Relaxed point defects in Mg3HgS4 (P-43m)

Each is one defect in a periodic cell, named by the atoms that it adds and removes. Nearby atoms may have rearranged, and its site needn't be the most stable one. Unless it was free, the lattice is the bulk crystal's, which may come from another functional.

One interstitial Co atom (CoHg6Mg18S24, charge -2, atomic moments summing to 1.2 μB), loosely relaxed in r2SCAN:
49
Lattice="-5.7237 -5.7237 5.7237 -5.7237 5.7237 5.7237 -5.7237 0 -11.4475" pbc="T T T"
S -7.184 1.423 -7.232
Mg -8.542 -2.876 -5.829
Hg -5.473 0.093 -5.823
Mg -8.569 2.814 -5.757
S -7.196 -1.407 -4.376
S -9.973 1.457 -4.283
S -12.909 -1.532 -4.184
S -9.765 -4.241 -4.143
Co -8.526 -2.7 -2.954
Mg -5.642 -2.716 -2.925
Mg -8.543 0.058 -2.906
Mg -11.497 2.82 -2.933
Mg -11.446 -2.902 -2.849
Mg -2.783 0.032 -2.808
S -9.926 -1.465 -1.559
S -13.002 1.472 -1.603
S -7.224 -3.86 -1.514
S -15.609 -1.51 -1.495
S -4.192 -1.432 -1.461
S -7.177 1.442 -1.479
S -10.005 4.155 -1.544
Hg -11.508 0.031 0.023
Hg -5.689 -0.017 0.002
Mg -8.495 2.925 0.023
Mg -8.574 -2.704 0.097
Hg -17.074 0 0.06
S -9.913 -4.202 1.517
S -12.961 -1.598 1.461
S -7.143 -1.403 1.544
S -9.937 1.543 1.5
S -4.195 1.482 1.51
S -7.283 4.081 1.79
Mg -5.661 -2.957 2.752
Mg -2.847 -0.055 2.837
Mg -8.544 0.075 2.896
Mg -5.673 2.818 2.948
Mg -11.408 -2.78 2.951
Mg -14.059 -0.097 3.056
S -9.641 -1.614 4.151
S -4.247 -1.528 4.2
S -7.097 -4.249 4.255
S -7.153 1.463 4.332
Hg -12.217 -0.86 4.949
Mg -8.487 -2.917 5.737
Hg -5.731 -0.112 5.726
Mg -8.67 2.771 5.756
S -10.113 1.34 7.028
S -7.241 4.196 7.169
Mg -8.699 0.029 8.455

One interstitial Co atom (CoHg6Mg18S24, atomic moments summing to 1.1 μB), relaxed in r2SCAN:
49
Lattice="-5.7237 -5.7237 5.7237 -5.7237 5.7237 5.7237 -5.7237 0 -11.4475" pbc="T T T"
S -7.224 1.439 -7.232
Mg -8.558 -2.89 -5.82
Hg -5.636 -0.027 -5.824
Mg -8.605 2.824 -5.764
S -7.244 -1.517 -4.253
S -9.975 1.449 -4.282
S -9.891 -4.225 -4.225
Mg -11.511 -2.898 -2.897
Co -8.556 -2.903 -2.902
Mg -8.566 0.033 -2.893
Mg -2.862 -0.029 -2.888
Mg -11.46 2.819 -2.912
Mg -5.729 2.822 -2.876
S -9.882 -1.575 -1.576
S -7.254 -4.272 -1.518
S -4.233 -1.521 -1.516
S -12.918 1.444 -1.532
S -7.19 1.452 -1.484
S -9.938 4.152 -1.537
Mg -8.569 -2.896 0.041
Hg -11.447 -0.073 -0.013
Hg -5.701 -0.041 -0.031
Mg -8.57 2.822 -0.008
S -4.24 1.464 1.45
S -9.971 -4.273 1.479
S -12.947 -1.566 1.464
S -7.198 -1.487 1.459
S -9.959 1.469 1.469
S -7.206 4.223 1.456
Mg -5.727 -2.872 2.832
Mg -14.29 -0.093 2.829
Mg -8.578 -0.006 2.835
Mg -2.869 -0.028 2.819
Mg -11.429 2.829 2.84
Mg -5.72 2.838 2.827
S -7.235 -4.231 4.179
S -9.957 -1.511 4.182
S -4.239 -1.507 4.205
S -7.196 1.466 4.21
S -4.227 4.207 4.19
Mg -8.598 -2.885 5.684
Hg -5.719 -0.037 5.684
Mg -8.562 2.847 5.691
Hg -5.746 5.714 5.662
Hg -11.349 -0.052 5.755
S -7.219 -1.509 7.163
S -9.933 1.504 7.196
S -7.209 4.215 7.188
Mg -8.581 -0.023 8.554

One interstitial Co atom (CoHg6Mg18S24, charge +2, atomic moments summing to 2.7 μB), relaxed in r2SCAN:
49
Lattice="-5.7237 -5.7237 5.7237 -5.7237 5.7237 5.7237 -5.7237 0 -11.4475" pbc="T T T"
S -7.207 -1.473 -9.928
S -7.257 1.468 -7.209
Hg -5.543 0.197 -5.927
Mg -8.595 -2.857 -5.832
Mg -8.621 2.851 -5.73
S -9.979 1.483 -4.258
S -9.921 -4.215 -4.196
S -7.24 -1.543 -4.195
Mg -11.571 -2.855 -2.89
Co -8.585 -2.874 -2.862
Mg -8.586 0.095 -2.862
Mg -11.438 2.848 -2.884
Mg -2.858 0.01 -2.836
Mg -5.736 2.848 -2.841
S -7.252 -4.214 -1.526
S -15.667 -1.472 -1.502
S -9.933 -1.544 -1.528
S -4.208 -1.465 -1.454
S -12.916 1.468 -1.516
S -7.193 1.483 -1.465
S -9.975 4.189 -1.458
Hg -5.705 0 0.01
Mg -8.548 2.851 0.008
Mg -8.575 -2.855 0.11
Hg -11.614 0.191 0.191
S -9.979 -4.256 1.517
S -12.916 -1.53 1.455
S -7.19 -1.463 1.493
S -9.914 1.47 1.486
S -4.25 1.507 1.469
S -7.222 4.256 1.498
Mg -2.912 0.009 2.837
Mg -5.724 -2.837 2.861
Mg -14.308 -0.127 2.861
Mg -8.533 0.01 2.885
Mg -5.724 2.85 2.862
Mg -11.327 2.868 2.888
S -7.206 -4.205 4.237
S -9.96 -1.477 4.199
S -4.254 -1.468 4.228
S -7.197 1.507 4.255
Hg -5.931 5.523 5.52
Mg -8.603 -2.857 5.717
Hg -5.734 -0.001 5.705
Mg -8.567 2.867 5.732
Hg -11.23 -0.202 5.922
S -7.235 -1.461 7.173
S -9.965 1.519 7.211
Mg -8.587 0.01 8.558

One interstitial Co atom (CoHg6Mg18S24, charge +4, atomic moments summing to 4.1 μB), relaxed in r2SCAN:
49
Lattice="-5.7237 -5.7237 5.7237 -5.7237 5.7237 5.7237 -5.7237 0 -11.4475" pbc="T T T"
S -7.206 -1.467 -9.916
S -7.275 1.464 -7.212
Hg -5.483 0.272 -6.016
Mg -8.609 -2.859 -5.911
Mg -8.634 2.858 -5.741
S -9.994 1.492 -4.273
S -9.873 -4.179 -4.142
S -7.291 -1.6 -4.139
Mg -11.658 -2.852 -2.912
Co -8.587 -2.883 -2.86
Mg -8.585 0.172 -2.862
Mg -11.449 2.848 -2.887
Mg -2.843 0.015 -2.848
Mg -5.724 2.849 -2.843
S -7.299 -4.179 -1.582
S -9.881 -1.601 -1.585
S -12.904 1.455 -1.511
S -7.175 1.492 -1.453
S -4.183 -1.444 -1.433
S -9.993 4.17 -1.438
Hg -5.687 0.002 0.007
Mg -8.532 2.858 0.017
Mg -8.556 -2.856 0.191
Hg -11.679 0.274 0.286
S -12.9 -1.548 1.434
S -9.989 -4.269 1.509
S -7.164 -1.441 1.494
S -9.892 1.467 1.49
S -4.248 1.524 1.458
S -7.216 4.258 1.499
Mg -2.926 0.005 2.821
Mg -5.724 -2.844 2.862
Mg -14.309 -0.232 2.86
Mg -8.518 0.003 2.903
Mg -5.726 2.849 2.864
Mg -11.24 2.871 2.908
S -7.202 -4.206 4.227
S -9.962 -1.473 4.187
S -4.278 -1.444 4.23
S -7.202 1.523 4.272
Hg -6.022 5.443 5.441
Mg -8.604 -2.864 5.684
Hg -5.753 -0.001 5.707
Mg -8.571 2.864 5.764
Hg -11.138 -0.28 5.997
S -7.266 -1.445 7.15
S -9.969 1.519 7.223
Mg -8.601 0.015 8.569
S -9.949 -1.471 9.945
